Relaxed structures: amorphous SiO2/HfO2 with an oxide layer of 75% Sc and 25% Ce

Each slab has the added oxide between SiO2 below and HfO2 above. Learned potentials melted, quenched and relaxed it. DFT then relaxed only its middle, for up to 12 steps.

A slab (Ce2Hf24O109Sc6Si24), relaxed in r2SCAN:
165
Lattice="10.5 0 0 0 10.5 0 0 0 29" pbc="T T F"
O 6.755 5.609 5.364
O 3.919 6.022 5.354
O 9.316 6.219 5.371
O 10.026 8.776 5.37
O 8.464 3.611 5.538
O 1.366 6.71 5.536
O 8.96 0.891 5.753
Si 8.218 5.173 5.937
Si 10.4 7.28 5.938
Si 5.292 5.45 6.037
O 2.693 2.35 6.051
O 5.055 3.831 6.105
O 0.951 0.298 6.218
Si 9.948 10.167 6.22
Si 2.692 6.386 6.388
Si 8.991 2.382 6.457
O 4.995 1.237 6.745
Si 4.161 2.634 6.722
O 0.071 2.704 6.729
Si 1.38 1.749 6.816
O 3.12 7.67 7.282
O 5.401 6.365 7.404
O 5.299 9.043 7.356
O 2.547 5.173 7.481
O 8.339 5.241 7.556
O 10.437 7.407 7.569
O 9.418 9.768 7.719
O 8.08 2.36 7.811
Si 5.199 0.071 7.871
Si 4.609 7.704 7.939
O 3.86 3.095 8.245
O 1.715 1.569 8.38
O 6.625 0.3 8.579
Si 9.597 8.398 8.569
O 3.906 0.121 8.85
Si 3.162 4.442 8.809
O 8.208 7.57 8.838
Si 8.342 5.941 8.997
Si 7.554 1.506 9.099
Si 2.605 0.761 9.512
O 4.909 7.77 9.516
O 4.242 5.289 9.67
O 9.726 5.653 9.782
O 8.851 0.941 9.868
O 7.144 5.324 9.876
O 2.029 4.224 10.025
O 10.013 8.98 10.021
O 6.635 2.331 10.184
O 1.932 10.166 10.447
O 3.258 1.846 10.523
Si 4.505 6.619 10.559
Si 9.351 10.246 10.841
O 3.135 7.229 11.149
Si 9.878 5.752 11.387
Si 7.01 5.422 11.488
Si 1.677 4.161 11.614
O 5.639 6.291 11.699
O 0.467 6.9 11.716
O 8.084 9.664 11.672
Si 6.325 2.53 11.772
O 0.058 4.316 11.813
O 10.356 0.389 11.914
O 8.419 6.066 12.036
Si 3.414 1.929 12.107
O 6.966 3.966 12.167
Si 2.007 6.897 12.243
O 4.79 2.747 12.282
Sc 1.608 10.017 12.384
O 2.069 2.837 12.475
O 6.89 1.292 12.631
O 2.334 5.329 12.579
O 3.321 0.592 12.987
Si 7.437 10.285 13.037
O 2.074 8.08 13.328
O 6.437 9.191 13.614
Ce 10.115 2.152 13.935
O 8.624 0.19 14.115
O 1.066 0.513 14.155
O 9.108 3.926 14.258
O 9.601 7.256 14.875
Sc 5.832 8.02 15.108
Sc 2.848 0.393 15.194
O 4.36 6.383 15.274
Sc 2.765 7.713 15.336
O 4.139 9.25 15.36
Sc 8.937 5.424 15.503
Ce 9.611 9.162 15.461
O 2.836 2.57 15.659
Sc 3.343 4.629 15.732
O 1.791 5.918 15.746
O 7.088 6.266 15.764
O 1.415 9.228 15.819
O 0.056 2.424 15.94
O 7.41 8.955 16.186
O 10.079 4.934 17.219
Hf 1.464 2.424 17.288
O 10.261 0.186 17.37
O 2.45 0.611 17.375
O 7.594 4.137 17.401
O 4.948 4.249 17.367
O 5.189 0.861 17.543
O 7.693 0.934 17.527
Hf 6.33 5.855 17.528
O 2.588 7.737 17.519
O 2.289 4.285 17.569
O 5.467 7.795 17.566
O 10.412 7.802 17.568
Hf 1.247 6.082 17.736
Hf 6.485 9.724 17.755
Hf 1.334 9.426 17.89
Hf 6.524 2.513 17.979
O 7.935 6.234 18.78
Hf 9.183 0.797 18.943
Hf 9.122 4.305 18.895
O 10.477 2.574 19.007
O 8.016 9.407 19.035
Hf 3.833 0.751 19.06
Hf 3.752 4.256 19.105
Hf 3.986 7.734 19.056
Hf 9.184 7.762 19.148
O 2.747 2.445 19.167
O 2.714 6.03 19.287
O 2.799 9.491 19.333
O 7.977 2.577 19.378
O 5.257 2.582 19.537
O 5.242 5.947 19.456
O 10.463 5.982 19.529
O 5.296 9.536 19.505
O 0.038 9.515 19.576
O 4.132 0.766 21.164
O 9.382 0.771 21.162
O 4.136 4.266 21.164
O 9.385 4.272 21.163
O 4.138 7.772 21.167
O 9.389 7.764 21.165
O 1.407 0.765 21.358
O 6.656 0.767 21.361
O 1.411 4.266 21.36
O 6.66 4.268 21.358
O 1.415 7.765 21.358
O 6.663 7.765 21.36
Hf 0.293 2.517 21.645
Hf 5.542 2.517 21.648
Hf 0.295 6.017 21.648
Hf 5.546 6.016 21.649
Hf 0.295 9.514 21.645
Hf 5.543 9.515 21.649
Hf 2.878 0.765 22.747
Hf 8.127 0.767 22.746
Hf 2.878 4.264 22.748
Hf 8.13 4.267 22.748
Hf 2.881 7.765 22.75
Hf 8.132 7.765 22.748
O 4.169 2.516 23.116
O 9.42 2.519 23.114
O 4.173 6.014 23.117
O 9.424 6.016 23.12
O 4.173 9.517 23.122
O 9.422 9.518 23.113
O 1.729 2.514 23.174
O 6.979 2.518 23.175
O 1.732 6.016 23.178
O 6.983 6.016 23.177
O 1.731 9.514 23.174
O 6.981 9.515 23.175

A slab (Ce2Hf24O109Sc6Si24), relaxed in r2SCAN:
165
Lattice="10.5 0 0 0 10.5 0 0 0 29" pbc="T T F"
O 10.116 6.56 5.348
O 10.09 9.16 5.278
O 9.346 1.275 5.362
O 9.196 4.045 5.494
O 2.081 8.043 5.587
Si 0.441 7.893 5.859
O 7.469 5.895 6.028
Si 9.087 5.543 6.139
Si 9.2 10.285 6.054
O 4.703 9.292 6.178
O 7.614 9.796 6.15
O 5.853 1.203 6.344
Si 9.341 2.633 6.283
O 4.55 5.86 6.335
Si 3.198 8.731 6.66
Si 6.062 10.117 6.689
O 5.995 3.833 6.805
Si 6.083 5.442 6.801
O 0.166 2.857 7.185
Si 6.465 2.39 7.287
O 8.076 2.392 7.263
O 2.293 9.936 7.254
Si 3.392 6.002 7.536
O 0.282 7.858 7.501
O 10.027 10.475 7.459
O 1.754 5.787 7.602
O 9.614 5.577 7.716
O 3.493 7.612 7.812
O 6.267 6.156 8.244
Si 1.002 10.329 8.153
Si 0.398 6.431 8.311
O 6.15 9.936 8.306
O 3.85 4.76 8.506
O 1.461 1.271 8.735
Si 0.568 2.601 8.727
O 6.029 2.026 8.805
O 1.585 3.709 9.32
O 1.059 9.443 9.519
O 6.75 4.135 9.791
Si 3.016 4.273 9.825
Si 6.66 5.744 9.803
Si 5.713 9.494 9.803
O 9.911 2.403 9.854
O 0.529 6.795 9.853
O 6.731 8.244 9.986
Si 5.705 2.95 10.087
O 4.16 9.231 10.204
O 4.092 3.139 10.292
O 8.138 6.286 10.28
Si 0.483 8.28 10.531
O 9.418 8.593 10.754
O 6.288 0.032 10.908
O 2.822 5.475 10.854
Si 8.007 7.798 10.884
O 5.677 5.947 11.105
Sc 2.462 10.356 11.166
Si 10.325 2.158 11.429
O 0.91 0.963 11.571
O 6.073 2.436 11.6
O 1.601 8.465 11.69
Ce 3.801 7.163 11.852
O 0.489 3.541 11.998
O 3.971 0.881 12.128
Si 5.631 0.907 12.068
O 8.966 1.963 12.33
O 7.51 7.933 12.379
Sc 6.026 4.857 13.056
O 4.3 5.829 13.436
O 4.216 8.452 13.373
Si 0.919 3.74 13.549
O 5.984 0.675 13.603
Si 8.695 2.533 13.841
O 2.369 3.087 13.848
Si 7.883 7.521 13.911
O 7.49 3.591 14.018
O 1.179 5.272 13.982
O 9.467 7.31 13.983
Sc 3.994 1.79 14.076
O 6.872 6.269 14.226
O 4.922 3.593 14.284
O 10.164 3.067 14.406
O 7.293 8.731 14.81
O 8.422 1.323 14.91
Hf 0.789 7.135 14.86
Sc 3.189 4.723 14.987
O 1.443 9.023 15.142
O 2.793 0.847 15.306
O 2.772 6.677 15.4
Ce 4.76 7.563 15.381
Hf 6.776 0.012 15.512
O 5.419 1.703 15.88
Hf 6.179 3.577 16.027
Si 1.854 10.24 16.078
O 4.995 5.342 16.225
O 5.341 9.487 16.419
O 0.009 6.568 16.475
O 0.535 0.458 16.72
Hf 9.451 1.674 16.736
O 2.837 3.564 16.765
O 7.915 3.247 16.975
O 8.054 0.023 17.1
Sc 3.677 1.641 17.158
O 10.465 3.282 17.441
O 2.883 10.118 17.377
O 4.284 7.47 17.649
O 5.225 3.49 17.835
Hf 4.313 5.532 18.199
Hf 0.325 6.824 18.332
O 1.206 8.485 18.321
O 2.061 5.649 18.404
Sc 4.758 9.313 18.454
O 5.036 0.915 18.582
Hf 1.62 3.632 18.56
O 8.981 8.1 18.656
O 9.053 1.558 18.769
O 2.282 1.724 18.773
O 8.949 5.647 18.767
Hf 8.785 3.604 18.916
O 6.121 6.15 18.949
Hf 8.523 10.065 19.09
Hf 1.691 10.244 19.208
Hf 5.185 2.586 19.618
O 3.62 3.965 19.731
Hf 7.734 6.916 19.686
O 6.83 9.101 19.747
O 6.94 3.493 19.88
O 0.03 3.935 19.878
O 3.356 9.46 19.889
O 10.323 9.902 19.922
O 5.096 0.348 21.507
O 1.585 0.354 21.503
O 8.596 0.353 21.504
O 1.579 5.601 21.5
O 5.095 5.598 21.502
O 8.584 5.604 21.503
O 1.585 3.078 21.693
O 5.088 3.072 21.691
O 8.585 3.077 21.695
O 1.59 8.328 21.689
O 5.093 8.325 21.695
O 8.591 8.326 21.7
Hf 3.337 4.191 21.981
Hf 6.837 4.195 21.985
Hf 10.334 4.196 21.984
Hf 3.341 9.444 21.986
Hf 6.844 9.444 21.989
Hf 10.341 9.448 21.986
Hf 1.586 1.611 23.085
Hf 5.089 1.61 23.086
Hf 8.588 1.61 23.086
Hf 1.587 6.861 23.08
Hf 5.09 6.858 23.083
Hf 8.59 6.858 23.087
O 3.337 5.569 23.445
O 3.338 0.319 23.453
O 6.845 0.32 23.458
O 10.341 0.32 23.46
O 3.337 2.76 23.511
O 6.834 2.761 23.515
O 10.336 2.762 23.513
O 6.839 5.569 23.459
O 10.335 5.57 23.455
O 3.338 8.008 23.511
O 6.838 8.01 23.517
O 10.344 8.011 23.513

A slab (Ce2Hf24O109Sc6Si24), relaxed in r2SCAN:
165
Lattice="10.5 0 0 0 10.5 0 0 0 29" pbc="T T F"
O 8.869 8.301 5.314
O 10.175 5.834 5.436
O 0.759 0.532 5.572
O 0.396 3.266 5.617
O 6.502 7.397 5.562
O 6.655 10.052 5.564
O 6.299 2.237 5.701
O 8.28 4 5.716
O 0.887 8.255 5.876
Si 10.03 7.358 6.002
Si 7.415 8.677 5.959
Si 9.808 4.388 6.11
O 5.803 4.938 6.114
Si 6.811 3.659 6.307
Si 0.844 1.93 6.422
Si 6.358 0.833 6.546
Si 0.954 9.727 6.557
Si 6.037 6.415 6.757
O 2.39 1.992 6.985
O 2.43 9.941 7.226
O 4.859 0.7 7.262
O 7.738 0.859 7.444
O 4.779 7.23 7.399
O 10.222 1.77 7.622
O 9.678 7.114 7.565
O 7.6 8.695 7.601
O 10.159 9.803 7.58
Si 3.263 0.778 7.696
O 9.866 4.404 7.725
O 6.827 3.411 7.904
O 7.197 6.24 7.915
Si 9.21 0.554 8.091
Si 8.287 7.394 8.334
O 2.878 5.903 8.466
O 4.265 3.652 8.723
Si 3.914 7.117 8.742
Si 5.747 4.344 9.004
O 1.445 3.689 9.078
Si 10.344 4.062 9.222
O 3.17 0.949 9.29
Si 2.892 4.462 9.259
O 5.165 5.914 9.408
O 9.158 0.088 9.637
O 3.387 8.316 9.6
O 8.711 7.924 9.814
O 9.185 3.048 9.915
O 0.786 8.786 10.105
O 6.638 3.992 10.306
O 10.282 5.322 10.275
Si 9.694 9.166 10.289
O 3.065 4.717 10.841
Si 2.261 8.598 10.799
Si 3.335 0.913 10.889
Si 7.958 3.373 10.983
O 4.902 1.121 11.266
O 2.773 9.999 11.424
O 2.412 2.015 11.627
O 9.517 9.499 11.846
O 7.289 2.193 11.94
Si 10.154 5.101 11.901
O 2.383 7.484 11.941
O 8.697 4.307 12.111
O 6.161 5.861 12.241
O 0.745 3.95 12.31
Si 5.731 1.865 12.463
Ce 4.083 5.333 12.55
Si 1.398 2.543 12.765
O 10.262 6.392 12.812
O 0.118 1.472 12.873
O 4.876 3.156 12.956
Si 9.934 10.423 13.099
Si 6.61 6.353 13.713
Sc 1.311 7.567 13.723
O 5.797 0.964 13.824
O 8.572 0.309 13.859
O 0.586 9.613 13.88
O 7.563 7.637 14.015
O 2.15 2.862 14.173
O 5.1 6.751 14.187
O 2.687 5.821 14.254
Ce 8.708 2.595 14.399
O 7.222 5.154 14.64
Sc 6.756 9.603 14.623
Sc 4.233 2.156 14.905
O 9.883 4.309 14.92
Sc 8.94 6.264 15.104
Sc 1.33 4.692 15.279
O 0.41 6.615 15.343
O 2.348 8.271 15.333
Sc 1.126 0.19 15.698
O 3.131 0.638 15.692
Hf 4.076 7.251 15.823
O 4.949 8.981 15.813
O 10.229 1.778 15.874
O 5.008 3.588 15.863
O 7.712 2.8 16.17
O 7.479 9.867 16.234
O 0.024 9.165 16.543
O 8.406 6.425 16.927
Hf 6.499 4.456 16.953
Hf 1.199 7.505 17
O 1.747 5.379 17.173
O 5.254 6.17 17.158
Hf 3.76 9.969 17.395
O 5.228 0.835 17.511
Hf 9.251 2.527 17.633
O 1.756 0.042 17.684
O 3.119 7.876 17.665
O 8.672 0.711 18.073
Hf 6.86 10.012 18.128
O 8.412 4.253 18.165
O 0.614 2.898 18.378
Hf 9.854 9.529 18.413
O 5.825 3.57 18.512
O 0.073 7.625 18.627
O 5.272 8.799 18.584
O 8.152 8.559 18.764
Hf 8.766 6.312 18.906
Hf 1.78 4.622 19.071
Hf 5.017 6.889 19.124
Hf 1.741 1.392 19.23
O 3.071 2.987 19.181
Hf 5.041 1.972 19.257
O 3.521 0.413 19.522
O 6.816 6.082 19.531
O 3.396 5.742 19.626
O 0.124 0.291 19.734
O 6.625 0.72 19.692
O 10.472 5.327 19.661
O 5.159 1.749 21.314
O 1.655 1.754 21.315
O 8.663 1.753 21.319
O 1.659 7.005 21.327
O 5.161 7 21.324
O 8.666 7.002 21.323
O 1.662 4.478 21.523
O 5.158 4.473 21.512
O 8.664 4.476 21.518
O 1.663 9.725 21.515
O 5.164 9.722 21.509
O 8.667 9.725 21.512
Hf 3.413 0.34 21.794
Hf 6.915 0.34 21.798
Hf 10.414 0.344 21.801
Hf 3.411 5.591 21.81
Hf 6.911 5.591 21.804
Hf 10.413 5.594 21.811
Hf 1.66 3.002 22.905
Hf 5.159 3.002 22.9
Hf 8.661 3.005 22.905
Hf 1.663 8.258 22.91
Hf 5.164 8.256 22.904
Hf 8.665 8.256 22.905
O 3.409 1.709 23.266
O 6.91 1.709 23.271
O 10.411 1.712 23.275
O 3.413 4.151 23.337
O 6.907 4.151 23.328
O 10.41 4.153 23.337
O 3.413 6.963 23.281
O 6.916 6.96 23.275
O 10.412 6.964 23.285
O 3.416 9.405 23.328
O 6.914 9.403 23.326
O 10.414 9.407 23.332

A slab (Ce2Hf24O109Sc6Si24), relaxed in r2SCAN:
165
Lattice="10.5 0 0 0 10.5 0 0 0 29" pbc="T T F"
O 4.819 0.511 5.277
O 2.461 5.691 5.44
O 5.513 8.206 5.428
O 1.726 8.403 5.543
O 7.354 10.024 5.544
O 10.147 10.12 5.517
O 2.208 0.648 5.604
O 3.628 3.132 5.631
O 5.112 5.533 5.617
O 7.657 6.452 5.582
O 10.402 6.494 5.81
Si 5.764 9.775 5.872
Si 3.611 1.467 5.953
Si 3.704 4.766 6.043
Si 6.106 6.777 6.02
Si 1.202 9.896 6.023
Si 1.471 6.856 6.078
Si 8.765 9.824 6.361
Si 8.962 6.721 6.552
O 8.879 8.307 6.957
O 5.441 9.821 7.479
O 8.666 0.412 7.551
O 3.866 1.414 7.553
O 6.324 6.992 7.626
O 1.096 9.805 7.627
O 8.414 3.063 7.698
O 3.632 4.993 7.664
O 1.766 6.825 7.687
O 8.94 5.704 7.832
Si 7.987 1.631 8.348
Si 5.03 0.634 8.37
O 6.371 1.542 8.421
Si 3.048 6.274 8.508
Si 8.961 4.293 8.629
O 4.09 7.516 8.707
O 0.04 3.918 8.989
Si 5.629 7.294 9.058
Si 0.901 9.846 9.214
O 4.579 0.192 9.838
O 7.869 4.417 9.757
O 8.55 1.494 9.859
O 5.707 5.896 9.889
O 0.882 0.687 9.958
O 2.852 5.76 9.992
O 6.043 8.527 9.991
O 0.652 8.521 10.066
O 10.491 6.067 10.448
Si 0.22 4.457 10.587
Si 6.957 5.308 10.694
Si 5.205 9.62 10.932
O 7.77 6.6 11.219
Si 0.43 7.391 11.271
Ce 9.861 1.539 11.539
O 9.666 3.682 11.494
O 1.6 4.262 11.453
Si 2.592 5.547 11.552
O 6.461 10.298 11.742
O 6.572 4.364 11.922
O 4.032 9.108 11.861
O 1.833 6.963 12.023
O 9.793 7.656 12.382
O 3.742 5.248 12.606
Si 8.308 7.058 12.656
O 8.877 0.003 12.881
Si 7.37 9.964 13.039
O 1.185 9.599 13.125
O 0.364 1.831 13.342
O 7.414 8.273 13.258
Si 7.068 4.475 13.449
Sc 2.821 8.699 13.498
O 8.184 5.75 13.651
O 4.547 7.382 13.867
O 7.52 3.088 14.045
Si 4.398 5.801 14.015
O 5.832 5.139 14.245
O 6.694 10.36 14.412
Sc 10.493 10.462 14.377
O 3.426 2.536 14.699
Sc 1.536 2.745 14.69
Sc 5.68 8.693 14.93
O 3.932 9.726 14.956
O 1.64 7.438 15.165
O 1.026 4.676 15.281
O 3.477 5.473 15.289
O 1.588 0.911 15.606
Si 1.987 5.96 15.673
Hf 3.797 1.002 15.833
O 9.31 1.373 15.994
Hf 7.594 2.415 15.976
O 10.144 9.46 16.1
O 8.92 4.021 16.261
Sc 7.69 5.784 16.304
O 5.771 1.305 16.416
O 6.301 7.533 16.379
O 6.416 4.207 16.572
Sc 0.423 8.008 17.107
Hf 0.039 4.472 17.249
O 9.551 6.356 17.162
Hf 0.321 0.729 17.281
O 1.62 6.002 17.293
O 1.011 2.687 17.601
O 3.596 0.948 17.852
O 1.405 9.612 17.93
O 7.185 9.649 18.032
O 7.405 2.399 18.064
O 3.787 4.177 18.142
O 3.801 7.925 18.064
O 7.261 6.025 18.198
Hf 5.842 0.831 18.448
Hf 5.821 7.878 18.37
Hf 5.823 4.258 18.477
O 9.645 0.828 18.994
O 9.67 4.386 19.123
O 9.714 8.047 19.083
Ce 3.022 6.063 19.221
O 5.146 6.083 19.242
Hf 3.017 2.587 19.325
Hf 2.934 9.561 19.308
O 4.991 9.688 19.275
O 5.06 2.466 19.379
Hf 8.734 6.298 19.451
Hf 8.497 9.631 19.518
Hf 8.62 2.616 19.615
O 2.111 0.856 19.99
O 1.988 4.214 20.006
O 7.252 4.176 20.04
O 2.028 7.892 20.023
O 7.287 7.859 20.004
O 7.29 0.863 20.063
O 3.235 2.575 21.639
O 3.231 6.074 21.638
O 3.237 9.588 21.64
O 8.488 2.576 21.657
O 8.483 6.079 21.656
O 8.492 9.585 21.657
O 0.706 2.575 21.843
O 5.962 2.578 21.849
O 0.703 6.074 21.84
O 5.957 6.079 21.843
O 0.709 9.577 21.845
O 5.963 9.58 21.848
Hf 1.823 0.827 22.125
Hf 7.077 0.829 22.142
Hf 1.819 4.325 22.123
Hf 7.073 4.328 22.139
Hf 1.818 7.826 22.121
Hf 7.072 7.829 22.14
Hf 4.482 2.577 23.23
Hf 9.74 2.573 23.24
Hf 4.481 6.077 23.227
Hf 9.737 6.074 23.239
Hf 4.485 9.58 23.228
Hf 9.742 9.575 23.24
O 3.192 0.832 23.601
O 8.446 0.828 23.618
O 3.188 4.329 23.596
O 8.442 4.327 23.613
O 3.189 7.829 23.59
O 8.443 7.828 23.613
O 0.389 0.825 23.66
O 5.632 0.827 23.662
O 0.385 4.324 23.657
O 5.628 4.33 23.657
O 0.385 7.822 23.655
O 5.628 7.828 23.658

A slab (Ce2Hf24O109Sc6Si24), relaxed in r2SCAN:
165
Lattice="10.5 0 0 0 10.5 0 0 0 29" pbc="T T F"
O 3.032 5.545 5.499
O 1.016 7.548 5.533
O 3.666 2.724 5.575
O 10.329 9.98 5.724
O 8.821 7.913 5.8
O 6.169 8.656 5.924
O 4.324 0.111 5.96
O 1.853 0.997 6.107
O 9.912 2.078 6.22
O 6.963 6.157 6.164
Si 2.386 6.914 6.181
O 3.54 8.05 6.161
Si 10.304 8.427 6.202
Si 3.625 4.202 6.265
Si 3.38 1.358 6.427
Si 0.332 0.782 6.542
Si 7.364 7.682 6.467
Si 4.714 9.126 6.505
O 5.187 4.408 6.632
O 7.902 3.769 6.652
O 10.488 4.592 6.944
Si 6.7 4.818 7.01
Si 9.413 3.357 7.087
O 2.556 3.998 7.488
O 1.871 6.428 7.664
O 10.494 8.426 7.832
Si 1.29 4.928 7.9
O 3.558 1.579 8.034
O 0.295 0.471 8.146
O 7.48 7.823 8.067
O 4.841 9.188 8.106
O 9.469 2.91 8.648
O 6.757 5.049 8.621
Si 10.331 9.633 8.921
O 4.723 3.605 9.248
O 8.763 9.709 9.324
Si 4.136 2.111 9.425
O 0.977 4.435 9.411
Si 7.698 8.5 9.519
Si 5.018 9.773 9.594
O 9.143 5.279 9.742
O 5.234 0.898 9.764
Si 9.982 3.897 9.799
Si 6.078 4.29 9.872
O 6.396 9.189 10.155
O 7.106 3.147 10.335
O 0.647 9.445 10.311
O 3.829 9.251 10.541
O 3.182 2.178 10.717
O 8.117 7.458 10.668
Si 9.199 6.313 10.971
O 0.154 7.008 11.025
O 5.692 5.295 11.095
O 9.795 3.147 11.209
Si 0.601 8.447 11.602
Ce 7.17 1.598 11.777
Si 3.616 8.648 12.033
O 3.429 4.432 12.114
Si 3.694 2.803 12.157
O 4.315 7.195 12.168
O 8.967 5.441 12.301
Si 4.595 5.586 12.283
O 2.07 8.266 12.253
O 5.294 2.599 12.42
O 8.102 10.489 12.355
Si 9.496 3.922 12.647
O 10.305 8.826 12.936
O 3.954 9.804 13.117
O 2.937 1.871 13.241
O 8.206 3.152 13.306
O 0.375 3.896 13.404
O 5.1 5.417 13.812
Si 3.459 0.572 14.107
Sc 9.099 9.935 14.071
Sc 6.691 4.229 14.47
O 7.519 5.907 14.707
O 10.093 1.086 14.756
O 2.513 5.816 14.813
O 4.763 0.974 14.942
O 2.204 0.124 15.027
O 7.754 0.653 14.988
Ce 1.311 7.761 15.002
Sc 1.05 4.419 15.12
O 10.474 6.148 15.117
Si 8.815 1.857 15.635
Hf 4.275 6.107 15.735
O 9.541 8.626 15.651
O 7.431 2.786 15.95
O 9.936 3.218 15.92
Sc 8.725 6.544 15.945
O 3.205 8.002 15.891
O 2.239 2.91 16.027
Sc 6.172 0.714 16.21
O 5.595 4.482 16.195
Hf 0.978 1.293 16.266
O 9.306 1.31 17.177
O 5.202 7.142 17.302
O 1.018 10.097 17.319
O 3.566 5.283 17.392
O 0.94 7.657 17.423
O 7.613 9.997 17.423
O 8.246 5.007 17.492
O 4.746 9.942 17.488
O 0.848 4.928 17.57
O 8.011 7.584 17.609
Hf 6.585 3.655 17.735
Sc 2.708 8.973 17.784
Hf 9.809 8.959 17.785
O 6.195 1.667 18.01
Hf 9.837 3.507 18.006
Hf 2.531 3.603 17.951
Hf 6.278 8.638 18.113
O 0.96 2.338 18.226
O 3.982 2.545 18.652
O 8.193 2.819 18.943
Hf 8.002 0.824 19.015
Hf 4.454 6.186 19.103
Hf 1.052 6.328 19.078
O 2.873 7.43 19.128
Hf 4.523 0.748 19.164
Hf 8.114 6.248 19.196
O 9.807 7.429 19.286
O 6.173 4.802 19.372
O 9.51 10.094 19.443
O 2.95 10.13 19.472
O 2.691 4.89 19.64
O 9.796 4.896 19.616
O 6.275 7.343 19.607
O 6.296 10.159 19.644
O 1.006 0.821 21.257
O 4.514 0.823 21.252
O 8.017 0.817 21.261
O 1.003 6.069 21.257
O 4.512 6.068 21.253
O 8.008 6.067 21.257
O 1.007 3.544 21.446
O 4.51 3.547 21.447
O 8.008 3.54 21.446
O 1.011 8.796 21.449
O 4.515 8.798 21.437
O 8.017 8.793 21.449
Hf 2.758 4.664 21.739
Hf 6.261 4.665 21.741
Hf 9.756 4.663 21.739
Hf 2.764 9.916 21.735
Hf 6.268 9.916 21.735
Hf 9.764 9.916 21.746
Hf 1.009 2.08 22.838
Hf 4.511 2.081 22.836
Hf 8.009 2.079 22.842
Hf 1.008 7.33 22.838
Hf 4.511 7.333 22.83
Hf 8.01 7.328 22.839
O 2.765 0.792 23.203
O 6.262 0.792 23.205
O 9.764 0.791 23.218
O 2.759 6.044 23.203
O 6.261 6.042 23.209
O 9.758 6.039 23.209
O 2.759 3.232 23.266
O 6.259 3.233 23.27
O 9.758 3.231 23.267
O 2.764 8.483 23.26
O 6.259 8.484 23.261
O 9.761 8.481 23.274
